Relaxed surfaces of BaTeK4Br4 (I4/m)

Miller indices refer to the conventional cell with roughly a = 10.6 Å, c = 6.7 Å. A slab's termination, or an adsorbate's site, needn't be the most stable one. Unless it was free, the lattice is the bulk crystal's, which may come from another functional.

A (110) slab (2 Ba, 8 Br, 8 K and 2 Te atoms), relaxed in r2SCAN:
20
Lattice="6.7913 0 0 3.3956 7.5983 0 0 0 29.4849" pbc="T T F"
Br 3.396 1.711 8.06
K 6.791 1.833 8.064
Br 6.791 4.635 9.617
K 3.396 4.502 9.662
Ba 3.396 0.04 10.888
Te 6.791 0.047 10.909
Br 3.396 2.957 12.573
K 6.791 3.052 12.568
Br 6.791 6.111 13.891
K 3.396 6.106 13.966
K 3.396 1.493 15.519
Br 6.791 1.487 15.594
K 6.791 4.546 16.917
Br 3.396 4.641 16.912
Ba 3.396 7.558 18.597
Te 6.791 7.551 18.576
K 3.396 3.096 19.823
Br 6.791 2.963 19.868
K 6.791 5.766 21.421
Br 3.396 5.888 21.425

A (310) slab (4 Ba, 16 Br, 16 K and 4 Te atoms), relaxed in r2SCAN:
40
Lattice="6.7913 0 0 3.3956 16.9902 0 0 0 26.1501" pbc="T T F"
Te 3.396 3.416 7.797
Ba 6.791 3.404 8.043
Br 3.396 10.163 8.013
K 3.396 13.575 8.041
Br 6.791 0.092 8.093
K 3.396 6.844 8.073
Br 6.791 6.77 8.092
K 6.791 10.173 8.103
Br 6.791 13.575 8.1
K 6.791 16.985 8.129
K 3.396 3.398 11.299
Br 6.791 3.377 11.289
K 6.791 0.023 11.432
Br 3.396 6.82 11.427
K 6.791 6.835 11.359
K 3.396 10.18 11.361
Br 6.791 10.266 11.369
Te 3.396 13.604 11.411
Ba 6.791 13.601 11.41
Br 6.791 16.949 11.492
Br 3.396 3.44 14.658
K 6.791 3.375 14.718
Ba 3.396 6.788 14.74
Te 6.791 6.784 14.739
Br 6.791 13.568 14.723
Br 3.396 10.122 14.781
K 6.791 10.208 14.789
K 3.396 13.553 14.791
K 3.396 0 14.851
Br 6.791 0.021 14.861
K 3.396 3.404 18.021
K 3.396 10.215 18.047
Br 6.791 3.306 18.057
Br 3.396 6.813 18.05
K 6.791 6.813 18.109
Br 6.791 10.225 18.137
K 6.791 13.545 18.077
Br 3.396 13.619 18.058
Ba 3.396 16.985 18.107
Te 6.791 16.972 18.354

A (100) slab (3 Ba, 12 Br, 12 K and 3 Te atoms), relaxed in r2SCAN with the first 14 atoms held:
30
Lattice="6.7913 0 0 0 10.7455 0 0 0 30.8494" pbc="T T F"
Br 3.396 6.376 12.137
K 0 6.444 12.204
Br 0 3.165 13.341
K 3.396 3.232 13.273
Ba 0 0 14.344
Te 3.396 0 14.344
Br 0 7.58 15.348
K 3.396 7.513 15.416
K 0 4.301 16.485
Br 3.396 4.369 16.552
Br 0 1.004 17.509
K 3.396 1.071 17.577
K 0 8.605 18.646
Br 3.396 8.538 18.713
Br 3.396 8.434 8.087
K 0 8.483 8.06
Te 0 5.257 8.867
Ba 3.396 5.336 9.063
Br 3.396 2.226 10.125
K 0 2.175 10.2
K 3.396 9.724 11.071
Br 0 9.727 11.158
Te 0 5.349 19.765
Ba 3.396 5.369 19.801
K 0 2.076 20.616
Br 3.396 2.157 20.666
K 3.396 9.793 21.713
Br 0 9.841 21.775
Br 3.396 6.741 22.788
K 0 6.82 22.801

A (001) slab (4 Ba, 16 Br, 16 K and 4 Te atoms), relaxed in r2SCAN:
40
Lattice="10.7455 0 0 0 10.7455 0 0 0 25.9869" pbc="T T F"
Te 5.373 5.373 7.83
Br 7.642 0.967 7.949
K 4.328 2.164 7.935
Br 0.967 3.103 7.949
K 8.582 4.328 7.935
K 2.164 6.417 7.935
Br 9.778 7.642 7.949
K 6.417 8.582 7.935
Br 3.103 9.778 7.949
Ba 0 0 8.15
Ba 5.373 5.373 11.173
K 7.491 1.082 11.322
Br 4.346 2.184 11.292
K 1.082 3.255 11.322
Br 8.561 4.346 11.292
Br 2.184 6.399 11.292
K 9.663 7.491 11.322
Br 6.399 8.561 11.292
K 3.255 9.663 11.322
Te 0 0 11.398
Te 5.373 5.373 14.589
Br 7.557 1.026 14.695
K 4.29 2.118 14.665
Br 1.026 3.188 14.695
K 8.628 4.29 14.665
K 2.118 6.455 14.665
Br 9.719 7.557 14.695
K 6.455 8.628 14.665
Br 3.188 9.719 14.695
Ba 0 0 14.814
Ba 5.373 5.373 17.837
Br 4.406 2.27 18.038
Br 8.476 4.406 18.038
Br 2.27 6.34 18.038
Br 6.34 8.476 18.038
K 7.537 1.044 18.052
K 1.044 3.209 18.052
K 9.701 7.537 18.052
K 3.209 9.701 18.052
Te 0 0 18.157

A (100) slab (6 Ba, 24 Br, 24 K and 6 Te atoms), relaxed in r2SCAN with the first 32 atoms held:
60
Lattice="6.7913 0 0 0 21.4911 0 0 0 31.9856" pbc="T T F"
Br 3.396 2.208 12.136
Br 3.396 12.953 12.136
K 0 2.14 12.204
K 0 12.886 12.204
Br 0 9.742 13.34
K 3.396 9.674 13.273
K 3.396 20.42 13.273
Br 0 20.487 13.34
Br 3.396 6.376 14.298
Br 3.396 17.122 14.298
K 0 6.444 14.365
K 0 17.19 14.365
K 3.396 3.232 15.434
K 3.396 13.978 15.434
Br 0 3.165 15.502
Br 0 13.911 15.502
Ba 0 0 16.505
Te 3.396 0 16.505
Ba 0 10.746 16.505
Te 3.396 10.746 16.505
Br 0 7.58 17.509
Br 0 18.326 17.509
K 3.396 7.513 17.577
K 3.396 18.259 17.577
K 0 4.301 18.646
K 0 15.047 18.646
Br 3.396 4.369 18.713
Br 3.396 15.115 18.713
Br 0 1.004 19.67
K 3.396 1.071 19.738
Br 0 11.749 19.67
K 3.396 11.817 19.738
K 0 14.647 8.051
Br 3.396 14.723 8.066
Br 0 0.862 9.14
Br 0 11.623 9.087
K 3.396 11.678 9.141
K 3.396 0.836 9.174
K 0 8.614 10.196
Br 3.396 8.554 10.202
Br 3.396 19.294 10.201
K 0 19.397 10.235
Ba 3.396 16.103 11.048
Te 0 5.358 11.055
Te 0 16.121 11.087
Ba 3.396 5.429 11.232
K 0 8.575 20.641
Br 3.396 8.529 20.713
Br 3.396 19.284 20.907
K 0 19.384 20.913
Ba 3.396 5.441 21.779
Ba 3.396 16.057 21.786
Te 0 5.493 21.971
Te 0 16.147 21.961
K 0 2.22 22.8
Br 3.396 2.296 22.763
K 0 12.931 22.788
Br 3.396 12.98 22.772
K 3.396 20.749 23.84
Br 0 20.746 23.901

A (310) slab (4 Ba, 16 Br, 16 K and 4 Te atoms), relaxed in r2SCAN:
40
Lattice="6.7913 0 0 3.3956 16.9902 0 0 0 32.8048" pbc="T T F"
K 3.396 13.634 7.839
Br 6.791 13.639 7.87
Ba 6.791 13.701 11.122
Te 3.396 13.679 11.177
Br 3.396 7.106 11.298
K 6.791 7.232 11.269
Br 6.791 10.421 11.475
Br 6.791 16.951 11.505
K 6.791 0.008 11.612
K 3.396 10.31 11.579
Ba 3.396 6.743 14.547
Te 6.791 6.772 14.603
Br 6.791 13.591 14.572
Br 3.396 3.451 14.673
K 3.396 13.608 14.652
K 3.396 0.03 14.752
K 6.791 10.238 14.813
Br 6.791 0.07 14.874
K 6.791 3.387 14.906
Br 3.396 10.13 14.854
K 3.396 3.409 17.898
Br 3.396 6.726 17.93
K 6.791 13.548 17.991
Br 3.396 13.656 17.951
Br 6.791 3.345 18.131
K 6.791 6.766 18.053
Te 3.396 0.024 18.202
K 3.396 10.179 18.153
Br 6.791 10.195 18.233
Ba 6.791 0.053 18.257
K 3.396 6.788 21.193
K 3.396 13.476 21.225
Br 6.791 6.836 21.3
Br 6.791 13.366 21.33
K 6.791 16.554 21.535
Br 3.396 16.68 21.507
Te 3.396 10.107 21.628
Ba 6.791 10.085 21.683
Br 6.791 10.147 24.935
K 3.396 10.153 24.966

A (100) slab (3 Ba, 12 Br, 12 K and 3 Te atoms), relaxed in r2SCAN:
30
Lattice="6.7913 0 0 0 10.7455 0 0 0 30.9609" pbc="T T F"
Br 0 0.777 8.081
K 3.396 0.795 8.133
Br 3.396 8.515 9.233
K 0 8.566 9.199
Te 0 5.307 10.037
Ba 3.396 5.419 10.274
K 0 2.076 11.096
Br 3.396 2.199 11.097
K 3.396 9.679 12.283
Br 0 9.685 12.358
K 0 6.41 13.347
Br 3.396 6.391 13.349
K 3.396 3.221 14.392
Br 0 3.174 14.456
Ba 0 0 15.48
Te 3.396 0 15.48
Br 0 7.571 16.505
K 3.396 7.525 16.569
K 0 4.335 17.614
Br 3.396 4.354 17.612
Br 0 1.06 18.602
K 3.396 1.066 18.678
Br 3.396 8.546 19.864
K 0 8.67 19.865
Ba 3.396 5.327 20.687
Te 0 5.439 20.924
Br 3.396 2.231 21.728
K 0 2.179 21.762
K 3.396 9.95 22.828
Br 0 9.969 22.88

A (110) slab (3 Ba, 12 Br, 12 K and 3 Te atoms), relaxed in r2SCAN with the first 14 atoms held:
30
Lattice="6.7913 0 0 3.3956 7.5983 0 0 0 37.0831" pbc="T T F"
Br 6.791 6.07 13.891
K 3.396 6.07 13.987
K 3.396 1.528 15.498
Br 6.791 1.528 15.594
K 6.791 4.555 17.014
Br 3.396 4.651 17.013
Ba 0 0 18.542
Te 3.396 0 18.542
Br 6.791 2.948 20.07
K 3.396 3.043 20.07
Br 3.396 6.07 21.489
K 6.791 6.07 21.585
K 6.791 1.528 23.097
Br 3.396 1.528 23.192
Br 3.396 1.691 8.072
K 6.791 1.81 8.081
Br 6.791 4.623 9.606
K 3.396 4.494 9.657
Ba 3.396 0.014 10.904
Te 6.791 0.027 10.926
Br 3.396 2.95 12.557
K 6.791 3.044 12.563
K 3.396 4.555 24.52
Br 6.791 4.649 24.526
Te 3.396 7.571 26.158
Ba 6.791 7.584 26.179
K 6.791 3.105 27.426
Br 3.396 2.975 27.477
K 3.396 5.788 29.002
Br 6.791 5.908 29.011

A (310) slab (6 Ba, 24 Br, 24 K and 6 Te atoms), relaxed in r2SCAN with the first 20 atoms held:
60
Lattice="6.7913 0 0 3.3956 16.9902 0 0 0 32.9462" pbc="T T F"
Br 3.396 3.476 14.725
Br 6.791 13.543 14.696
K 3.396 0.006 14.767
K 6.791 3.391 14.768
Ba 3.396 6.796 14.774
Te 6.791 6.796 14.774
Br 3.396 10.116 14.823
K 6.791 10.201 14.78
K 3.396 13.587 14.781
Br 6.791 0.049 14.852
Br 3.396 6.747 18.094
Br 3.396 13.67 18.123
Ba 0 0 18.172
Te 3.396 0 18.172
Br 6.791 3.32 18.221
K 3.396 3.405 18.178
K 6.791 6.79 18.179
K 3.396 10.2 18.165
K 6.791 13.585 18.166
Br 6.791 10.243 18.25
Te 3.396 3.418 7.823
Br 3.396 10.162 8.028
K 3.396 13.572 8.03
Br 6.791 0.092 8.091
Ba 6.791 3.406 8.062
K 3.396 6.843 8.102
Br 6.791 6.769 8.123
K 6.791 10.167 8.104
Br 6.791 13.569 8.082
K 6.791 16.985 8.101
K 3.396 3.407 11.327
Br 6.791 3.38 11.313
K 6.791 0.026 11.432
K 6.791 6.831 11.392
K 3.396 10.179 11.375
Br 6.791 10.261 11.374
Te 3.396 13.605 11.403
Ba 6.791 13.592 11.388
Br 3.396 6.823 11.462
Br 6.791 16.948 11.457
K 3.396 6.77 21.515
Br 6.791 6.838 21.489
Te 3.396 10.181 21.543
Br 3.396 16.963 21.484
Br 3.396 3.416 21.633
K 6.791 3.389 21.62
Ba 6.791 10.194 21.558
Br 6.791 13.525 21.572
K 3.396 13.607 21.571
K 6.791 16.956 21.554
Br 3.396 0.027 24.823
K 6.791 6.802 24.845
K 6.791 13.619 24.843
K 3.396 16.944 24.844
Ba 3.396 3.39 24.884
Br 3.396 6.705 24.855
K 3.396 10.214 24.916
Br 6.791 10.217 24.864
Br 3.396 13.624 24.919
Te 6.791 3.379 25.123
